Relaxed surfaces of CaLaNi (Cmcm)

Miller indices refer to the conventional cell with roughly a = 4.0 Å, b = 21.9 Å, c = 4.2 Å. A slab's termination, or an adsorbate's site, needn't be the most stable one. Unless it was free, the lattice is the bulk crystal's, which may come from another functional.

A (010) slab (2 Ca, 2 La and 2 Ni atoms), relaxed in RPBE:
6
Lattice="3.9637 0 0 0 4.2181 0 0 0 24.0074" pbc="T T F"
Ca 0 1.055 7.906
La 1.982 3.164 10.497
Ni 0 1.055 11.143
Ni 0 3.164 12.864
La 1.982 1.055 13.51
Ca 0 3.164 16.101

A (010) slab with H added as an adsorbate (8 Ca, 1 H, 8 La and 8 Ni atoms), relaxed in RPBE with the first 12 atoms held:
25
Lattice="0 8.4361 0 -7.9274 -4.2181 0 0 0 24.0074" pbc="T T F"
Ca -3.964 1.055 6.656
Ca 0 1.055 6.656
Ca -3.964 5.273 6.656
Ca 0 5.273 6.656
La -5.946 -1.055 9.247
La -1.982 -1.055 9.247
La -5.946 3.164 9.247
La -1.982 3.164 9.247
Ni -3.964 1.055 9.893
Ni 0 1.055 9.893
Ni -3.964 5.273 9.893
Ni 0 5.273 9.893
Ni 0 3.107 11.512
Ni 0 7.435 11.514
Ni -3.963 -1.054 11.585
Ni -3.964 3.164 11.585
La -6.032 1.051 12.343
La -2.007 1.056 12.273
La -5.92 5.274 12.273
La -1.895 5.269 12.343
H 0 5.274 13.964
Ca -3.96 -1.055 14.892
Ca -3.968 3.163 14.892
Ca 0 3.22 14.864
Ca 0 7.32 14.858

A (010) slab with H added as an adsorbate (8 Ca, 1 H, 8 La and 8 Ni atoms), relaxed in RPBE with the first 12 atoms held:
25
Lattice="0 8.4361 0 -7.9274 -4.2181 0 0 0 24.0074" pbc="T T F"
Ca -3.964 1.055 6.656
Ca 0 1.055 6.656
Ca -3.964 5.273 6.656
Ca 0 5.273 6.656
La -5.946 -1.055 9.247
La -1.982 -1.055 9.247
La -5.946 3.164 9.247
La -1.982 3.164 9.247
Ni -3.964 1.055 9.893
Ni 0 1.055 9.893
Ni -3.964 5.273 9.893
Ni 0 5.273 9.893
Ni -3.955 -1.042 11.619
Ni -0.009 7.394 11.619
Ni -7.923 -1.059 11.652
Ni -3.968 3.159 11.652
La -5.935 -3.129 12.245
La -5.956 1.089 12.245
La -1.982 5.24 12.243
La -1.982 1.031 12.348
Ca -7.862 -0.95 14.842
Ca -3.902 -0.99 14.819
H -1.982 0.376 14.806
Ca -4.029 3.268 14.842
Ca -0.062 7.446 14.819

A (010) slab with H added as an adsorbate (8 Ca, 1 H, 8 La and 8 Ni atoms), relaxed in RPBE with the first 12 atoms held:
25
Lattice="0 8.4361 0 -7.9274 -4.2181 0 0 0 24.0074" pbc="T T F"
Ca -3.964 1.055 6.656
Ca 0 1.055 6.656
Ca -3.964 5.273 6.656
Ca 0 5.273 6.656
La -5.946 -1.055 9.247
La -1.982 -1.055 9.247
La -5.946 3.164 9.247
La -1.982 3.164 9.247
Ni -3.964 1.055 9.893
Ni 0 1.055 9.893
Ni -3.964 5.273 9.893
Ni 0 5.273 9.893
Ni -7.921 -1.065 11.635
Ni -3.97 -1.065 11.635
Ni -7.921 3.174 11.635
Ni -3.97 3.174 11.635
La -5.946 1.055 12.243
La -5.946 -3.164 12.314
La -2.002 1.055 12.252
La -1.962 5.273 12.252
Ca -7.89 -1.115 14.823
Ca -4.001 -1.115 14.823
Ca -7.89 3.224 14.823
Ca -4.001 3.224 14.823
H -5.946 -3.164 14.889

A (010) slab with CH3 added as an adsorbate (1 C, 8 Ca, 3 H, 8 La and 8 Ni atoms), relaxed in RPBE with the first 12 atoms held:
28
Lattice="0 8.4361 0 -7.9274 -4.2181 0 0 0 24.0074" pbc="T T F"
Ca -3.964 1.055 6.656
Ca 0 1.055 6.656
Ca -3.964 5.273 6.656
Ca 0 5.273 6.656
La -5.946 -1.055 9.247
La -1.982 -1.055 9.247
La -5.946 3.164 9.247
La -1.982 3.164 9.247
Ni -3.964 1.055 9.893
Ni 0 1.055 9.893
Ni -3.964 5.273 9.893
Ni 0 5.273 9.893
Ni -7.919 -1.055 11.629
Ni -3.97 -1.055 11.633
Ni -3.939 3.164 11.634
Ni -0.024 7.382 11.633
La -5.946 1.062 12.227
La -5.946 5.265 12.227
La -1.98 1.055 12.29
La -1.98 5.272 12.29
Ca -3.926 3.164 14.815
Ca -0.043 7.382 14.82
Ca -7.725 -1.055 15.067
Ca -4.138 -1.055 15.053
C -5.856 -1.055 16.881
H -5.288 -1.944 17.239
H -5.288 -0.165 17.239
H -6.752 -1.055 17.539

A (010) slab with CH3 added as an adsorbate (1 C, 8 Ca, 3 H, 8 La and 8 Ni atoms), relaxed in RPBE with the first 12 atoms held:
28
Lattice="0 8.4361 0 -7.9274 -4.2181 0 0 0 24.0074" pbc="T T F"
Ca -3.964 1.055 6.656
Ca 0 1.055 6.656
Ca -3.964 5.273 6.656
Ca 0 5.273 6.656
La -5.946 -1.055 9.247
La -1.982 -1.055 9.247
La -5.946 3.164 9.247
La -1.982 3.164 9.247
Ni -3.964 1.055 9.893
Ni 0 1.055 9.893
Ni -3.964 5.273 9.893
Ni 0 5.273 9.893
Ni -3.964 -1.046 11.643
Ni -3.964 3.155 11.643
Ni -0.002 3.163 11.615
Ni -0.002 7.382 11.615
La -5.969 1.055 12.207
La -1.962 1.055 12.213
La -5.891 5.273 12.304
La -2.034 5.273 12.306
Ca -0.004 3.158 14.78
Ca -0.004 7.387 14.78
Ca -3.967 -0.774 15.081
Ca -3.967 2.883 15.081
C -4.071 1.055 16.896
H -4.604 0.196 17.368
H -3.064 1.055 17.367
H -4.604 1.913 17.368
